Relaxed point defects in Sc3Ge2 (P4/mbm)

Each is one defect in a periodic cell, named by the atoms that it adds and removes. Nearby atoms may have rearranged, and its site needn't be the most stable one. Unless it was free, the lattice is the bulk crystal's, which may come from another functional.

One interstitial Br atom (BrGe32Sc48, net moment 7.7 μB), relaxed in r2SCAN with the lattice free:
81
Lattice="7.1107 7.1106 8.0018 7.1107 -7.1107 8.0018 28.4426 0 16.0035" pbc="T T T"
Sc 2.299 1.153 1.995
Ge 4.506 0.895 4.05
Sc 5.948 2.312 6.026
Ge 8.019 -4.486 7.942
Ge 9.749 -0.888 7.942
Sc 7.118 0.01 7.984
Ge 11.606 0.926 7.991
Ge 8.054 2.638 8.009
Sc 10.683 3.559 8.014
Br 10.683 -3.552 9.997
Sc 15.417 -2.33 9.997
Sc 11.956 -1.146 9.997
Sc 9.461 1.182 9.997
Sc 13.006 2.335 9.997
Ge 15.16 -4.476 12.003
Ge 16.872 -0.923 11.984
Sc 14.244 0.012 12.009
Ge 11.606 0.926 12.003
Ge 18.703 0.913 11.985
Ge 15.148 2.649 11.985
Sc 10.683 3.559 11.979
Ge 13.311 4.479 11.985
Ge 13.347 -2.618 12.052
Sc 16.578 -5.865 13.99
Sc 20.106 -4.767 14.006
Sc 15.48 -2.337 14.006
Sc 22.528 -2.306 14.028
Sc 19.008 -1.239 13.99
Sc 16.547 1.183 13.968
Sc 12.996 2.344 13.99
Sc 20.169 2.312 13.968
Sc 15.417 4.805 13.968
Sc 17.793 3.559 15.522
Ge 18.727 0.895 15.944
Ge 20.457 4.493 15.944
Ge 22.259 -4.462 16.011
Ge 20.422 -2.631 16.011
Ge 16.87 -0.919 15.992
Ge 23.994 -0.907 16.011
Sc 14.231 -0.006 15.986
Sc 21.358 -0.003 15.986
Ge 25.825 0.93 16.011
Ge 22.271 2.635 15.992
Sc 24.904 3.559 16.016
Sc 23.684 -5.882 17.999
Sc 22.574 -2.332 17.999
Sc 19.015 -1.176 17.999
Sc 26.124 -1.222 17.999
Sc 23.68 1.235 17.999
Sc 20.199 2.286 17.999
Sc 27.28 2.337 17.999
Sc 28.45 -7.101 20.011
Ge 29.386 -4.473 19.986
Sc 24.904 -3.552 20.004
Ge 27.549 -2.642 19.986
Ge 23.994 -0.907 19.986
Ge 31.091 -0.919 20.005
Sc 21.358 -0.003 20.011
Sc 28.453 -0.006 20.011
Ge 25.825 0.93 19.986
Sc 24.904 3.559 19.981
Ge 27.537 4.482 20.005
Ge 29.351 2.625 20.053
Sc 32.015 3.559 20.475
Sc 30.8 -5.865 22.008
Sc 29.701 -2.337 21.991
Sc 26.15 -1.176 21.97
Sc 33.229 -1.239 22.008
Sc 30.768 1.183 22.029
Ge 34.647 -2.629 23.994
Ge 31.094 -0.923 24.013
Sc 28.466 0.012 23.988
Ge 32.925 0.913 24.013
Sc 32.015 3.559 23.995
Ge 34.66 4.469 24.013
Sc 36.72 -2.279 26
Sc 33.238 -1.228 26
Sc 34.344 2.339 26
Sc 36.801 4.782 26
Ge 38.191 -0.888 28.055
Sc 40.372 -1.176 30.031
